Relaxed structures from a DFT study of Si substituting for Sc at the coincidence interface of Al3Sc(111) with Ti(0001)

They can include metastable forms and reference structures, such as a clean host or a free molecule. Learned potentials proposed many of the starting structures, and made any amorphous part.

A periodic cell (Al54Sc17SiTi48), relaxed in r2SCAN with the first 24 atoms held:
120
Lattice="8.6688 5.0049 0 -8.6688 5.0049 0 -2.8896 1.6683 23.6332" pbc="T T T"
Ti -2.883 1.686 19.965
Ti -1.45 4.169 19.965
Ti -8.686 6.691 19.965
Ti -5.773 6.691 19.965
Ti -2.906 6.691 19.965
Ti 0.006 6.691 19.965
Ti 2.873 6.691 19.965
Ti -4.34 9.174 19.965
Ti 1.44 9.174 19.965
Ti -4.34 4.182 20.167
Ti 1.44 4.182 20.167
Ti -1.45 9.187 20.167
Al -2.848 3.321 22.355
Al -0.052 3.321 22.355
Al -10.119 5.904 22.355
Al -4.34 5.904 22.355
Al 1.44 5.904 22.355
Al -5.738 8.326 22.355
Al -2.941 8.326 22.355
Al 0.041 8.326 22.355
Al 2.838 8.326 22.355
Sc -7.229 5.851 22.47
Sc -1.45 5.851 22.47
Sc 4.329 5.851 22.47
Al 1.44 2.493 1.131
Al -8.657 5.026 1.132
Al -5.8 5.026 1.131
Al -2.878 5.025 1.127
Al -0.021 5.027 1.126
Al 2.901 5.026 1.127
Al 5.758 5.026 1.125
Al -1.45 7.498 1.125
Al 4.33 7.497 1.125
Sc -1.45 2.514 1.15
Sc -4.339 7.518 1.15
Sc 1.44 7.517 1.15
Al -1.448 0.852 3.526
Al -5.788 3.346 3.526
Al -2.89 3.346 3.517
Al -0.008 3.346 3.526
Al 2.89 3.346 3.525
Sc -7.228 5.851 3.52
Al -4.338 5.856 3.526
Sc -1.449 5.851 3.5
Al 1.441 5.856 3.517
Sc 4.331 5.851 3.5
Al -2.896 8.352 3.517
Al 0.002 8.351 3.526
Al -2.888 1.681 5.88
Al -0.005 1.682 5.905
Al -7.226 4.181 5.904
Sc -4.339 4.184 5.907
Al -1.445 4.18 5.88
Sc 1.443 4.181 5.907
Al 4.33 4.18 5.88
Al -5.78 6.686 5.905
Al -2.895 6.686 5.88
Al 0.001 6.689 5.879
Al 2.883 6.689 5.88
Sc -1.446 9.189 5.907
Sc -1.493 2.542 8.234
Sc -4.29 7.546 8.233
Sc 1.443 7.468 8.233
Al -4.362 2.549 8.282
Al -2.934 5.022 8.282
Al 0.015 4.978 8.282
Al 2.872 4.979 8.282
Al 5.822 5.022 8.283
Al -1.421 7.554 8.282
Al 1.443 2.453 8.393
Al -8.615 5.049 8.393
Al -5.836 5.048 8.394
Sc -1.447 5.851 10.552
Sc 4.335 5.851 10.552
Al -1.384 0.842 10.661
Al 0.033 3.297 10.661
Al 2.853 3.296 10.66
Al -5.809 3.404 10.661
Al -2.987 3.402 10.669
Al 1.443 5.742 10.671
Al -4.4 5.847 10.66
Al -2.797 8.406 10.668
Al 0.026 8.408 10.662
Si -7.226 5.859 10.929
Ti -1.508 2.547 12.873
Ti 1.442 7.449 12.876
Ti -4.278 7.551 12.872
Ti -4.372 2.533 13.037
Ti -8.676 5.012 13.006
Ti -5.778 5.013 13.004
Ti -2.927 5.037 13.038
Ti -0.003 4.976 13.039
Ti 2.888 4.975 13.037
Ti -7.227 7.527 13.006
Ti -1.412 7.538 13.037
Ti -2.857 10.039 13.039
Ti -8.698 6.702 15.229
Ti -5.756 6.701 15.23
Ti 1.443 9.157 15.23
Ti -2.884 1.698 15.276
Ti -1.458 4.165 15.276
Ti -2.901 6.704 15.275
Ti 0.015 6.686 15.277
Ti 2.868 6.685 15.275
Ti -4.327 9.17 15.276
Ti -4.35 4.192 15.362
Ti 1.442 4.17 15.363
Ti -1.435 9.197 15.364
Ti -1.443 2.508 17.633
Ti -4.346 7.513 17.633
Ti 1.44 7.524 17.634
Ti -4.338 2.544 17.744
Ti -5.758 5 17.736
Ti -2.918 4.998 17.742
Ti 0.021 5.001 17.744
Ti 2.859 5.002 17.743
Ti -7.229 7.546 17.735
Ti -1.452 7.549 17.744
Ti -2.87 10.003 17.744
Ti -0.029 10.006 17.735

A periodic cell (Al54Sc17SiTi48), relaxed in r2SCAN with the first 24 atoms held:
120
Lattice="8.6688 5.0049 0 -8.6688 5.0049 0 -2.8896 1.6683 23.6332" pbc="T T T"
Ti -2.883 1.686 19.965
Ti -1.45 4.169 19.965
Ti -8.686 6.691 19.965
Ti -5.773 6.691 19.965
Ti -2.906 6.691 19.965
Ti 0.006 6.691 19.965
Ti 2.873 6.691 19.965
Ti -4.34 9.174 19.965
Ti 1.44 9.174 19.965
Ti -4.34 4.182 20.167
Ti 1.44 4.182 20.167
Ti -1.45 9.187 20.167
Al -2.848 3.321 22.355
Al -0.052 3.321 22.355
Al -10.119 5.904 22.355
Al -4.34 5.904 22.355
Al 1.44 5.904 22.355
Al -5.738 8.326 22.355
Al -2.941 8.326 22.355
Al 0.041 8.326 22.355
Al 2.838 8.326 22.355
Sc -7.229 5.851 22.47
Sc -1.45 5.851 22.47
Sc 4.329 5.851 22.47
Al 1.439 2.493 1.123
Al -8.659 5.026 1.124
Al -5.802 5.026 1.118
Al -2.878 5.024 1.124
Al -0.022 5.024 1.123
Al 2.901 5.025 1.119
Al 5.758 5.027 1.123
Sc -4.34 7.518 1.148
Al -1.45 7.497 1.118
Sc 1.44 7.517 1.148
Al 4.331 7.498 1.122
Sc -1.45 2.513 1.165
Al -1.45 0.848 3.533
Al -5.786 3.343 3.513
Al -2.891 3.345 3.534
Al -0.008 3.345 3.534
Al 2.887 3.341 3.513
Sc -7.224 5.847 3.486
Sc 4.324 5.847 3.486
Al -4.336 5.854 3.512
Sc -1.449 5.855 3.486
Al 1.437 5.854 3.512
Al -2.9 8.353 3.513
Al 0.001 8.353 3.513
Al -2.846 1.706 5.938
Al -0.051 1.707 5.94
Al -1.449 4.128 5.938
Al -7.24 4.183 5.87
Sc -4.363 4.197 5.882
Sc 1.466 4.197 5.882
Al 4.344 4.183 5.87
Al -5.79 6.695 5.87
Al -2.899 6.672 5.871
Al 0.002 6.672 5.87
Al 2.894 6.695 5.87
Sc -1.448 9.159 5.882
Al -4.265 2.536 8.249
Al -8.721 5.068 8.247
Al 5.828 5.068 8.248
Sc -4.338 7.521 8.231
Sc 1.443 7.521 8.228
Al 1.37 2.535 8.251
Al -2.87 4.947 8.251
Al -0.025 4.946 8.251
Al -5.751 5 8.26
Al 2.857 5 8.259
Al -1.448 7.558 8.261
Si -1.446 2.502 8.688
Sc -7.197 5.836 10.544
Sc 4.302 5.835 10.544
Sc -1.447 5.888 10.545
Al -5.733 3.37 10.641
Al 2.837 3.37 10.641
Al -4.33 5.799 10.64
Al 1.435 5.798 10.642
Al -2.851 8.386 10.64
Al -0.044 8.385 10.642
Al -2.957 3.387 10.709
Al 0.063 3.388 10.708
Al 7.222 5.772 10.713
Ti -4.337 7.518 12.835
Ti 1.442 7.517 12.838
Ti -1.447 2.513 12.896
Ti -5.751 5 13.032
Ti 2.859 5.001 13.032
Ti -1.447 7.555 13.029
Ti -4.338 2.517 13.055
Ti -8.671 5.015 13.056
Ti -2.893 5.017 13.056
Ti -0.001 5.016 13.055
Ti -7.225 7.522 13.055
Ti -2.892 10.02 13.057
Ti -2.873 1.694 15.283
Ti -1.447 4.159 15.282
Ti -8.691 6.699 15.282
Ti -5.754 6.695 15.263
Ti -2.914 6.708 15.262
Ti 0.018 6.707 15.263
Ti 2.859 6.696 15.262
Ti -4.343 9.158 15.263
Ti 1.45 9.159 15.263
Ti -4.335 4.184 15.379
Ti 1.44 4.185 15.377
Ti -1.447 9.193 15.378
Ti -1.449 2.511 17.641
Ti -4.339 7.516 17.632
Ti 1.44 7.516 17.632
Ti -4.342 2.543 17.746
Ti -5.761 5.001 17.742
Ti -2.92 5.002 17.745
Ti 0.022 5.001 17.746
Ti 2.863 5.001 17.741
Ti -7.227 7.548 17.746
Ti -1.45 7.545 17.741
Ti -2.869 10.002 17.747
Ti -0.029 10.003 17.746

A slab (Al54Sc17SiTi48, net moment 11.3 μB), relaxed in r2SCAN with the first 24 atoms held:
120
Lattice="8.6688 5.0049 0 -8.6688 5.0049 0 0 0 34.34" pbc="T T F"
Ti -2.883 1.686 13.433
Ti -0.016 1.686 13.433
Ti 2.897 1.686 13.433
Ti -1.449 4.169 13.433
Ti 4.33 4.169 13.433
Ti -2.906 6.691 13.433
Ti 0.007 6.691 13.433
Ti 2.873 6.691 13.433
Ti 1.44 9.174 13.433
Ti -4.339 4.182 13.634
Ti 1.44 4.182 13.634
Ti 7.22 4.182 13.634
Al -1.449 0.899 15.823
Al -2.848 3.321 15.823
Al -0.051 3.321 15.823
Al 2.932 3.321 15.823
Al 5.728 3.321 15.823
Al -4.339 5.904 15.823
Al 1.44 5.904 15.823
Al 0.042 8.326 15.823
Al 2.839 8.326 15.823
Sc 1.44 0.845 15.938
Sc -1.449 5.85 15.938
Sc 4.33 5.85 15.938
Si -6.589 5.453 4.823
Ti 1.489 7.699 6.344
Ti 1.451 2.461 6.424
Ti -8.636 5.023 6.429
Ti -4.468 7.387 6.354
Ti -4.302 2.507 6.461
Ti -2.866 4.987 6.465
Ti 0.04 5.033 6.471
Ti 5.775 4.967 6.474
Ti -1.431 2.499 6.614
Ti 2.856 5.031 6.585
Ti -1.484 7.532 6.585
Ti -5.731 4.985 6.99
Ti 0.092 1.621 8.746
Ti 4.373 4.144 8.674
Ti -1.414 4.255 8.728
Ti 5.726 6.616 8.727
Ti -3.001 6.652 8.681
Ti 0.049 6.663 8.669
Ti 2.857 6.79 8.676
Ti 1.382 4.159 8.769
Ti 7.206 4.24 8.771
Ti 2.879 1.827 8.871
Ti -4.182 4.09 8.87
Ti 1.306 9.116 8.87
Ti -1.455 2.515 11.102
Ti 4.354 2.535 11.135
Ti 1.432 7.484 11.133
Ti -4.34 2.536 11.226
Ti 1.418 2.553 11.223
Ti -5.744 4.992 11.187
Ti -2.915 5.002 11.227
Ti 0.029 5 11.226
Ti 2.864 4.984 11.194
Ti 5.805 4.993 11.227
Ti 8.619 5.014 11.224
Ti -1.433 7.552 11.194
Al -2.877 1.692 18.223
Al -0.022 1.691 18.225
Al 2.902 1.692 18.222
Sc -4.34 4.184 18.249
Al -1.45 4.161 18.222
Sc 1.44 4.183 18.249
Al 4.33 4.161 18.22
Sc 7.219 4.183 18.249
Al -2.911 6.696 18.222
Al 0.012 6.697 18.222
Al 2.868 6.696 18.223
Al 1.439 9.166 18.221
Al -0.009 0.014 20.618
Al -4.34 2.521 20.617
Sc -1.451 2.518 20.595
Al 1.438 2.521 20.617
Sc 4.328 2.517 20.59
Al -5.784 5.019 20.616
Al -2.897 5.018 20.617
Al -0.005 5.019 20.617
Al 2.88 5.019 20.616
Al 5.774 5.02 20.617
Al -1.451 7.526 20.615
Sc 1.439 7.523 20.59
Al -1.452 0.854 22.983
Sc 1.432 0.856 22.986
Al -5.782 3.351 22.967
Al -2.895 3.353 22.983
Al -0.009 3.353 22.983
Al 2.879 3.35 22.97
Al 5.77 3.359 22.968
Al -4.337 5.854 22.969
Sc -1.453 5.851 22.988
Al 1.433 5.855 22.968
Sc 4.332 5.86 22.987
Al -0.005 8.364 22.968
Sc -4.357 4.198 25.298
Sc 1.446 4.199 25.299
Sc 7.214 4.177 25.299
Al 2.85 1.68 25.366
Al -7.241 4.222 25.361
Al 4.331 4.222 25.363
Al -2.88 6.675 25.364
Al -0.03 6.674 25.363
Al 2.907 6.686 25.364
Al -2.874 1.703 25.478
Al -0.036 1.703 25.475
Al -1.454 4.161 25.478
Al 1.469 2.454 27.721
Sc 4.322 2.528 27.657
Al -8.599 5.036 27.716
Al 5.685 5.032 27.72
Al -2.861 5.098 27.721
Al -0.053 5.099 27.718
Sc 1.433 7.534 27.654
Al 4.285 7.46 27.719
Al -5.79 5.029 27.826
Al 2.874 5.03 27.828
Al -1.456 7.538 27.827

A slab (Al54Sc17SiTi48, net moment 13 μB), relaxed in r2SCAN with the first 24 atoms held:
120
Lattice="8.6688 5.0049 0 -8.6688 5.0049 0 0 0 34.34" pbc="T T F"
Ti -2.883 1.686 13.433
Ti -0.016 1.686 13.433
Ti 2.897 1.686 13.433
Ti -1.449 4.169 13.433
Ti 4.33 4.169 13.433
Ti -2.906 6.691 13.433
Ti 0.007 6.691 13.433
Ti 2.873 6.691 13.433
Ti 1.44 9.174 13.433
Ti -4.339 4.182 13.634
Ti 1.44 4.182 13.634
Ti 7.22 4.182 13.634
Al -1.449 0.899 15.823
Al -2.848 3.321 15.823
Al -0.051 3.321 15.823
Al 2.932 3.321 15.823
Al 5.728 3.321 15.823
Al -4.339 5.904 15.823
Al 1.44 5.904 15.823
Al 0.042 8.326 15.823
Al 2.839 8.326 15.823
Sc 1.44 0.845 15.938
Sc -1.449 5.85 15.938
Sc 4.33 5.85 15.938
Ti -0.008 0.007 6.525
Ti -4.339 2.518 6.524
Ti -1.449 2.512 6.497
Ti 1.441 2.518 6.524
Ti 4.33 2.512 6.497
Ti -5.779 5.012 6.526
Ti -2.898 5.012 6.525
Ti 0 5.012 6.526
Ti 2.881 5.012 6.525
Ti 5.779 5.012 6.525
Ti -1.449 7.523 6.525
Ti 1.441 7.517 6.497
Ti -2.892 1.68 8.726
Ti -0.006 1.68 8.725
Ti 2.887 1.68 8.726
Ti -7.228 4.178 8.726
Ti -1.449 4.178 8.726
Ti 4.33 4.178 8.726
Ti -2.895 6.685 8.725
Ti -0.003 6.685 8.726
Ti 2.884 6.685 8.725
Ti -4.339 4.182 8.771
Ti 1.44 4.182 8.771
Ti 7.219 4.182 8.771
Ti -1.449 2.512 11.128
Ti 4.331 2.512 11.129
Ti 1.441 7.517 11.129
Ti -4.338 2.548 11.215
Ti 1.441 2.548 11.215
Ti -5.751 4.996 11.215
Ti -2.924 4.996 11.215
Ti 0.027 4.996 11.215
Ti 2.855 4.996 11.215
Ti 5.807 4.997 11.216
Ti 8.634 4.997 11.215
Ti -1.448 7.554 11.215
Al -2.88 1.691 18.227
Al -0.021 1.69 18.226
Al 2.903 1.692 18.219
Sc -4.338 4.183 18.249
Al -1.451 4.164 18.226
Sc 1.441 4.184 18.247
Al 4.329 4.163 18.222
Sc 7.218 4.182 18.247
Al -2.91 6.696 18.224
Al 0.01 6.696 18.223
Al 2.868 6.695 18.223
Al 1.439 9.165 18.218
Al -0.012 0.013 20.612
Al -4.342 2.52 20.622
Sc -1.452 2.518 20.61
Al 1.438 2.523 20.611
Sc 4.328 2.517 20.588
Al -5.779 5.016 20.611
Al -2.898 5.02 20.622
Al -0.008 5.021 20.619
Al 2.88 5.021 20.613
Al 5.771 5.02 20.618
Al -1.453 7.525 20.613
Sc 1.438 7.523 20.589
Sc 1.443 0.849 22.953
Al -1.446 0.853 22.989
Al -0.007 3.348 22.987
Al -5.785 3.355 22.976
Al -2.893 3.352 23.011
Al 2.878 3.355 22.963
Al 5.762 3.362 22.97
Al -4.343 5.854 22.978
Sc -1.464 5.855 22.991
Al 1.425 5.861 22.973
Sc 4.322 5.868 22.991
Al -0.012 8.362 22.963
Al 2.843 1.688 25.347
Al -7.256 4.223 25.345
Sc -4.384 4.211 25.325
Sc 1.466 4.218 25.298
Sc -1.464 9.151 25.301
Al -2.873 1.694 25.447
Al -0.014 1.691 25.402
Al -1.447 4.157 25.45
Al 4.33 4.231 25.357
Al -2.904 6.671 25.379
Al -0.042 6.666 25.355
Al 2.893 6.705 25.378
Al -0.034 0.095 27.668
Al 1.368 2.505 27.673
Sc 4.279 2.573 27.662
Si -1.998 2.812 27.744
Al -0.083 5.008 27.719
Al 5.743 5.102 27.721
Sc 1.365 7.548 27.66
Al -5.902 5.09 27.849
Al 2.882 5.091 27.822
Al -1.51 7.496 27.828
Al -3.023 5.133 27.86
Al 4.157 7.583 27.863

A slab (Al54Sc17SiTi48, net moment 13 μB), relaxed in r2SCAN with the first 24 atoms held:
120
Lattice="8.6688 5.0049 0 -8.6688 5.0049 0 0 0 34.34" pbc="T T F"
Ti -2.883 1.686 13.433
Ti -0.016 1.686 13.433
Ti 2.897 1.686 13.433
Ti -1.449 4.169 13.433
Ti 4.33 4.169 13.433
Ti -2.906 6.691 13.433
Ti 0.007 6.691 13.433
Ti 2.873 6.691 13.433
Ti 1.44 9.174 13.433
Ti -4.339 4.182 13.634
Ti 1.44 4.182 13.634
Ti 7.22 4.182 13.634
Al -1.449 0.899 15.823
Al -2.848 3.321 15.823
Al -0.051 3.321 15.823
Al 2.932 3.321 15.823
Al 5.728 3.321 15.823
Al -4.339 5.904 15.823
Al 1.44 5.904 15.823
Al 0.042 8.326 15.823
Al 2.839 8.326 15.823
Sc 1.44 0.845 15.938
Sc -1.449 5.85 15.938
Sc 4.33 5.85 15.938
Ti -0.008 0.007 6.524
Ti -4.338 2.518 6.524
Ti -1.449 2.512 6.496
Ti 1.441 2.518 6.524
Ti 4.33 2.512 6.497
Ti -5.779 5.012 6.525
Ti -2.898 5.012 6.524
Ti 0 5.012 6.525
Ti 2.882 5.012 6.525
Ti 5.779 5.012 6.525
Ti -1.449 7.523 6.524
Ti 1.441 7.517 6.497
Ti -2.892 1.68 8.725
Ti -0.006 1.68 8.724
Ti 2.887 1.68 8.725
Ti -7.228 4.178 8.726
Ti -1.449 4.178 8.726
Ti 4.33 4.178 8.726
Ti -2.895 6.685 8.725
Ti -0.002 6.685 8.725
Ti 2.884 6.685 8.725
Ti -4.339 4.182 8.771
Ti 1.44 4.182 8.77
Ti 7.22 4.182 8.771
Ti -1.449 2.512 11.129
Ti 4.331 2.512 11.129
Ti 1.441 7.517 11.129
Ti -4.338 2.548 11.215
Ti 1.441 2.548 11.215
Ti -5.752 4.996 11.215
Ti -2.924 4.996 11.215
Ti 0.027 4.996 11.215
Ti 2.854 4.996 11.215
Ti 5.807 4.997 11.216
Ti 8.634 4.997 11.215
Ti -1.448 7.553 11.215
Al -2.878 1.692 18.224
Al -0.019 1.691 18.228
Al 2.902 1.692 18.221
Sc -4.339 4.185 18.247
Al -1.449 4.165 18.226
Sc 1.439 4.183 18.249
Al 4.33 4.161 18.219
Sc 7.22 4.183 18.247
Al -2.908 6.696 18.225
Al 0.012 6.697 18.222
Al 2.867 6.697 18.221
Al 1.44 9.169 18.221
Al -0.006 0.016 20.618
Al -4.338 2.524 20.611
Sc -1.45 2.519 20.61
Al 1.44 2.521 20.621
Sc 4.329 2.519 20.588
Al -5.783 5.023 20.612
Al -2.893 5.023 20.617
Al -0.005 5.022 20.621
Al 2.877 5.017 20.613
Al 5.777 5.019 20.612
Al -1.448 7.527 20.613
Sc 1.44 7.524 20.59
Al -1.457 0.854 22.989
Sc 1.443 0.864 22.99
Al -5.783 3.356 22.964
Al -2.896 3.351 22.988
Al -0.011 3.354 23.011
Al 2.88 3.358 22.976
Al 5.777 3.359 22.962
Al -4.329 5.863 22.972
Sc -1.441 5.857 22.99
Al 1.439 5.855 22.977
Sc 4.322 5.857 22.954
Al 0.003 8.368 22.97
Sc -4.374 4.22 25.298
Sc 1.474 4.213 25.326
Al 4.347 4.223 25.346
Al 2.916 6.696 25.346
Sc -1.443 9.153 25.301
Al -2.892 1.693 25.408
Al -0.034 1.693 25.442
Al 2.867 1.701 25.378
Al -7.238 4.236 25.356
Al -1.461 4.162 25.45
Al -2.866 6.669 25.357
Al -0.005 6.673 25.38
Al 0.013 0.105 27.72
Al -4.285 2.503 27.666
Sc 4.389 2.546 27.66
Si -0.911 2.809 27.738
Al -2.83 5.016 27.725
Al 5.789 5.096 27.67
Sc 1.474 7.58 27.664
Al -5.797 5.093 27.813
Al -1.408 7.502 27.832
Al 1.601 2.579 27.859
Al 0.104 5.136 27.852
Al 2.985 5.09 27.857
